Relaxed structures: Pmmn TaNi3(001) on Pm-3m ThRh3(111)

4 cells of TaNi3(001) on 3 of ThRh3(111), with [2-10] along [1-21]; the film is strained by +3.5% and −0.5% in the plane and −0.9% along its normal. The learned potential PET-MAD placed the film on the substrate, for up to three pairs of terminations. DFT then relaxed up to 6 Å on each side of the interface, with the rest of the substrate held and the rest of the film rigid, and the same atoms of each slab alone.

The interface (72 Ni, 45 Rh, 24 Ta and 15 Th atoms), relaxed in r2SCAN+rVV10:
156
Lattice="0 10.0303 0 -8.6865 -5.0152 0 0 0 38.4" pbc="T T F"
Th -5.793 3.34 7.569
Th -0.002 3.34 7.569
Th -2.897 8.356 7.569
Rh -7.197 -4.153 7.739
Rh -5.79 -1.719 7.74
Rh -7.272 0.85 7.739
Rh -4.302 0.862 7.739
Rh -1.481 0.85 7.739
Rh -8.685 3.297 7.74
Rh -2.894 3.297 7.74
Rh -4.376 5.865 7.739
Rh -1.406 5.878 7.739
Rh -7.26 -2.496 10.001
Rh -4.325 -2.495 9.998
Th -5.79 0 9.985
Rh -2.897 -0.026 10.005
Rh -7.22 2.52 9.998
Rh -4.364 2.519 10.001
Rh -1.429 2.52 9.998
Th -8.685 5.015 9.985
Rh -5.792 4.989 10.005
Th -2.894 5.015 9.985
Rh -0.001 4.989 10.005
Rh -1.469 7.534 10.001
Th -5.791 -3.343 12.337
Rh -7.239 -0.836 12.337
Rh -4.343 -0.836 12.337
Rh -1.448 -0.836 12.337
Rh -5.791 1.672 12.337
Th -2.896 1.672 12.337
Rh 0 1.672 12.337
Rh -7.239 4.179 12.337
Rh -4.343 4.179 12.337
Rh -1.448 4.179 12.337
Rh -2.896 6.687 12.337
Th 0 6.687 12.337
Rh -4.317 0.852 14.645
Th -8.659 -1.66 14.677
Rh -5.766 -1.724 14.691
Rh -1.448 0.829 14.67
Rh -7.266 0.878 14.689
Rh -2.903 3.342 14.674
Rh -7.233 5.847 14.706
Rh -4.334 5.835 14.688
Rh -1.445 5.856 14.707
Rh -0.003 8.368 14.693
Th -5.801 3.351 14.755
Th -2.89 8.341 14.756
Th -5.765 0.009 16.829
Rh -1.526 2.459 16.907
Th -0.029 0.046 17.026
Th -2.872 4.958 17.027
Rh -5.813 5.131 17.005
Rh -1.357 7.444 17.008
Rh -7.214 -2.473 17.165
Rh -8.648 0 17.162
Rh -2.901 0.075 17.207
Rh -7.312 2.514 17.248
Rh -4.284 2.455 17.204
Rh -4.368 7.455 17.245
Ni -0.381 3.124 18.988
Ni -6.943 -0.658 19.129
Ni -4.644 0.662 19.148
Ni -2.512 1.901 19.066
Ni -6.842 4.297 19.143
Ni -2.598 6.975 19.144
Ni -4.713 5.712 19.192
Ni -0.309 8.115 19.193
Ta -6.88 -3.149 19.726
Ni -4.723 -1.847 19.712
Ni -6.86 1.854 19.715
Ta -4.704 3.164 19.75
Ta -0.385 5.653 19.723
Ta -2.505 -0.633 19.754
Ni -0.351 0.634 19.855
Ni -2.53 4.398 19.858
Ni -7.976 -1.256 21.331
Ta -5.788 0.006 21.258
Ni -3.595 1.273 21.341
Ta -1.438 2.519 21.252
Ta -7.949 3.772 21.307
Ta -3.607 6.284 21.308
Ni -5.789 5.028 21.354
Ni -1.439 7.523 21.352
Ni -7.948 -3.735 22.041
Ni -5.801 -2.494 22.009
Ni -3.616 -1.224 22.017
Ni -1.449 0.004 22.045
Ni -7.957 1.238 22.008
Ni -5.772 2.509 22.016
Ni -3.62 3.762 22.045
Ni -1.425 5.026 22.04
Ni -6.883 -0.624 23.466
Ni -4.683 0.642 23.47
Ni -2.536 1.886 23.474
Ni -0.342 3.149 23.474
Ni -6.848 4.4 23.485
Ni -4.717 5.651 23.484
Ni -2.509 6.917 23.485
Ni -0.367 8.146 23.482
Ni -4.698 -1.872 24.183
Ni -0.355 0.636 24.183
Ni -6.869 1.89 24.183
Ni -2.526 4.397 24.183
Ta -6.869 -3.125 24.3
Ta -2.526 -0.618 24.3
Ta -4.697 3.143 24.3
Ta -0.354 5.651 24.3
Ta -5.782 0.009 25.648
Ta -1.439 2.516 25.648
Ta -7.954 3.77 25.648
Ta -3.611 6.278 25.648
Ni -7.955 -1.244 25.763
Ni -3.612 1.263 25.763
Ni -5.783 5.025 25.763
Ni -1.44 7.532 25.763
Ni -7.961 -3.755 26.478
Ni -5.777 -2.496 26.478
Ni -3.617 -1.248 26.478
Ni -1.434 0.012 26.478
Ni -7.949 1.266 26.478
Ni -5.789 2.514 26.478
Ni -3.606 3.773 26.478
Ni -1.446 5.021 26.478
Ni -6.866 -0.615 27.91
Ni -4.699 0.636 27.91
Ni -2.523 1.893 27.91
Ni -0.355 3.144 27.91
Ni -6.87 4.398 27.91
Ni -4.694 5.654 27.91
Ni -2.527 6.905 27.91
Ni -0.351 8.162 27.91
Ni -4.697 -1.871 28.595
Ni -0.354 0.637 28.595
Ni -6.869 1.891 28.595
Ni -2.526 4.399 28.595
Ta -6.87 -3.123 28.745
Ta -2.527 -0.615 28.745
Ta -4.698 3.146 28.745
Ta -0.355 5.654 28.745
Ta -5.781 0.009 30.074
Ta -1.438 2.517 30.074
Ta -7.953 3.77 30.074
Ta -3.609 6.278 30.074
Ni -7.954 -1.244 30.213
Ni -3.611 1.264 30.213
Ni -5.782 5.025 30.213
Ni -1.439 7.533 30.213
Ni -7.941 -3.745 30.847
Ni -5.795 -2.506 30.848
Ni -3.598 -1.237 30.847
Ni -1.452 0.002 30.848
Ni -7.966 1.255 30.848
Ni -5.769 2.524 30.847
Ni -3.623 3.763 30.848
Ni -1.426 5.032 30.847

The strained slab of Pmmn TaNi3(001) alone (72 Ni and 24 Ta atoms), relaxed in r2SCAN+rVV10:
96
Lattice="0 10.0303 0 -8.6865 -5.0152 0 0 0 25.6" pbc="T T F"
Ni -6.856 -0.608 6.919
Ni -4.702 0.633 6.919
Ni -2.513 1.899 6.919
Ni -0.358 3.14 6.919
Ni -6.874 4.394 6.919
Ni -4.685 5.66 6.919
Ni -2.53 6.902 6.919
Ni -0.342 8.168 6.919
Ni -4.694 -1.868 7.511
Ni -0.351 0.639 7.511
Ni -6.865 1.893 7.511
Ni -2.522 4.401 7.511
Ta -6.864 -3.123 7.724
Ta -2.521 -0.615 7.724
Ta -4.693 3.146 7.724
Ta -0.35 5.654 7.724
Ta -5.78 0.013 9.015
Ta -1.436 2.52 9.016
Ta -7.951 3.774 9.015
Ta -3.608 6.282 9.015
Ni -7.951 -1.242 9.169
Ni -3.608 1.266 9.169
Ni -5.779 5.027 9.169
Ni -1.436 7.535 9.169
Ni -7.955 -3.748 9.865
Ni -5.775 -2.497 9.864
Ni -3.612 -1.24 9.865
Ni -1.432 0.011 9.864
Ni -7.947 1.265 9.864
Ni -5.784 2.521 9.865
Ni -3.603 3.772 9.864
Ni -1.44 5.029 9.865
Ni -6.872 -0.613 11.287
Ni -4.686 0.637 11.287
Ni -2.529 1.895 11.287
Ni -0.343 3.144 11.286
Ni -6.858 4.398 11.287
Ni -4.7 5.656 11.287
Ni -2.515 6.906 11.286
Ni -0.357 8.164 11.287
Ni -4.694 -1.869 12.009
Ni -0.351 0.639 12.009
Ni -6.865 1.892 12.009
Ni -2.522 4.4 12.009
Ta -6.865 -3.123 12.127
Ta -2.522 -0.615 12.127
Ta -4.693 3.146 12.127
Ta -0.35 5.654 12.127
Ta -5.778 0.011 13.474
Ta -1.435 2.519 13.474
Ta -7.95 3.773 13.474
Ta -3.607 6.28 13.474
Ni -7.951 -1.241 13.59
Ni -3.608 1.266 13.59
Ni -5.779 5.028 13.59
Ni -1.436 7.535 13.59
Ni -7.957 -3.753 14.305
Ni -5.773 -2.493 14.305
Ni -3.613 -1.245 14.305
Ni -1.43 0.015 14.305
Ni -7.945 1.269 14.305
Ni -5.785 2.516 14.305
Ni -3.602 3.776 14.305
Ni -1.442 5.024 14.305
Ni -6.862 -0.612 15.736
Ni -4.695 0.639 15.736
Ni -2.519 1.896 15.736
Ni -0.351 3.146 15.736
Ni -6.866 4.4 15.736
Ni -4.691 5.657 15.736
Ni -2.523 6.908 15.736
Ni -0.347 8.165 15.736
Ni -4.693 -1.868 16.421
Ni -0.35 0.64 16.421
Ni -6.865 1.894 16.421
Ni -2.522 4.401 16.421
Ta -6.866 -3.12 16.571
Ta -2.523 -0.612 16.571
Ta -4.694 3.149 16.571
Ta -0.351 5.657 16.571
Ta -5.777 0.012 17.901
Ta -1.434 2.519 17.901
Ta -7.949 3.773 17.901
Ta -3.606 6.281 17.901
Ni -7.95 -1.241 18.039
Ni -3.607 1.267 18.039
Ni -5.779 5.028 18.039
Ni -1.435 7.536 18.039
Ni -7.937 -3.742 18.674
Ni -5.791 -2.503 18.674
Ni -3.594 -1.235 18.674
Ni -1.448 0.004 18.674
Ni -7.963 1.258 18.674
Ni -5.765 2.527 18.674
Ni -3.619 3.766 18.674
Ni -1.422 5.034 18.674
